Relaxed crystal structures

Mg2MnSbO6 (P1), relaxed in r2SCAN+U:
{"group": "P1", "cell": {"a": 5.055, "b": 5.168, "c": 5.387, "alpha": 62.7, "beta": 89.8, "gamma": 61.85}, "sites": [["Mg", "1a", 0, 0, 0], ["Mg", "1a", 0.489, 0.0121, 0.4915], ["Mn", "1a", 0.2791, 0.4364, 0.8679], ["Sb", "1a", 0.7853, 0.427, 0.3775], ["O", "1a", 0.0717, 0.2542, 0.1622], ["O", "1a", 0.1757, 0.2538, 0.6681], ["O", "1a", 0.4016, 0.5271, 0.1578], ["O", "1a", 0.5609, 0.5343, 0.6638], ["O", "1a", 0.6958, 0.8909, 0.1874], ["O", "1a", 0.8801, 0.9565, 0.654]]}

BiMg2MnO6 (P1), relaxed in r2SCAN+U:
{"group": "P1", "cell": {"a": 5.159, "b": 5.228, "c": 5.505, "alpha": 62.43, "beta": 89.81, "gamma": 61.91}, "sites": [["Mg", "1a", 0, 0, 0], ["Mg", "1a", 0.4934, 0.0015, 0.508], ["Mn", "1a", 0.2888, 0.4197, 0.8848], ["Bi", "1a", 0.7872, 0.4238, 0.3786], ["O", "1a", 0.0976, 0.2221, 0.1739], ["O", "1a", 0.1955, 0.2328, 0.6914], ["O", "1a", 0.383, 0.5204, 0.1678], ["O", "1a", 0.5678, 0.5231, 0.6915], ["O", "1a", 0.6972, 0.908, 0.1958], ["O", "1a", 0.8859, 0.9309, 0.6782]]}

Ca2MnSbO6 (C2/m), relaxed in r2SCAN+U:
{"group": "C2/m", "cell": {"a": 9.659, "b": 5.403, "c": 5.395, "beta": 122.63}, "sites": [["Ca", "4i", 0.2524, 0, 0.7743], ["Mn", "2a", 0, 0, 0], ["Sb", "2d", 0, 0.5, 0.5], ["O", "4i", 0.2679, 0, 0.3654], ["O", "8j", 0.0559, 0.2462, 0.8098]]}

Mg2MnAsO6 (P1), relaxed in r2SCAN+U:
{"group": "P1", "cell": {"a": 4.936, "b": 5.054, "c": 5.236, "alpha": 62.54, "beta": 89.83, "gamma": 61.69}, "sites": [["Mg", "1a", 0, 0, 0], ["Mg", "1a", 0.4881, 0.0138, 0.4838], ["Mn", "1a", 0.2749, 0.4451, 0.8553], ["As", "1a", 0.7862, 0.4241, 0.3743], ["O", "1a", 0.0536, 0.2727, 0.1611], ["O", "1a", 0.1624, 0.2637, 0.6544], ["O", "1a", 0.424, 0.5209, 0.1594], ["O", "1a", 0.5695, 0.5253, 0.65], ["O", "1a", 0.6971, 0.8619, 0.1847], ["O", "1a", 0.8845, 0.973, 0.6316]]}

Mg2VSbO6 (R3), relaxed in r2SCAN+U:
{"group": "R3", "cell": {"a": 5.147, "c": 13.802}, "sites": [["Mg", "3a", 0, 0, 0], ["Mg", "3a", 0, 0, 0.4993], ["V", "3a", 0, 0, 0.2092], ["Sb", "3a", 0, 0, 0.7064], ["O", "9b", 0.0397, 0.6878, 0.7759], ["O", "9b", 0.0417, 0.359, 0.278]]}
